Relaxed structures from a DFT study of a free-standing (110) film of 3 cation layers cut from polar orthorhombic (Pmn21) HfO2; indexed on a 3.4 × 5.1 × 3.8 Å cell, bare

They can include metastable forms, forms that only their symmetry keeps from distorting, and reference structures, such as a clean host or a free molecule. Many lattices were held, and may come from another functional. Learned potentials proposed many of the starting structures, and made any amorphous part.

A film (12 Hf and 24 O atoms), relaxed in r2SCAN+rVV10:
36
Lattice="7.2299 0 0 3.2622 6.4521 0 0 0 21.4" pbc="T T F"
O 3.68 0.732 6.992
O 8.926 3.958 6.992
O 0.036 -0.001 7.28
O 5.282 3.225 7.28
Hf 5.484 1.104 7.827
Hf 3.5 4.33 7.827
Hf 1.895 0.954 7.963
Hf 7.141 4.18 7.963
O 7.457 2.23 8.458
O 5.473 5.456 8.458
O 3.049 2.507 8.815
O 8.295 5.733 8.815
O 5.357 1.657 9.794
O 3.373 4.883 9.794
O 1.645 0.859 10.12
O 6.891 4.085 10.12
Hf 3.504 1.988 10.748
Hf 7.203 2.04 10.653
Hf 8.75 5.214 10.748
Hf 5.22 5.266 10.653
O 1.821 3.19 11.281
O 7.067 6.416 11.281
O 6.663 0.237 11.607
O 4.679 3.464 11.607
O 6.946 2.68 12.586
O 4.962 5.906 12.586
O 3.221 1.848 12.942
O 8.467 5.074 12.942
Hf 1.623 3.01 13.438
Hf 6.869 6.236 13.438
Hf 5.116 3.1 13.574
Hf 10.362 6.327 13.573
O 5.297 1.011 14.121
O 3.313 4.237 14.121
O 1.015 1.316 14.408
O 6.261 4.542 14.408
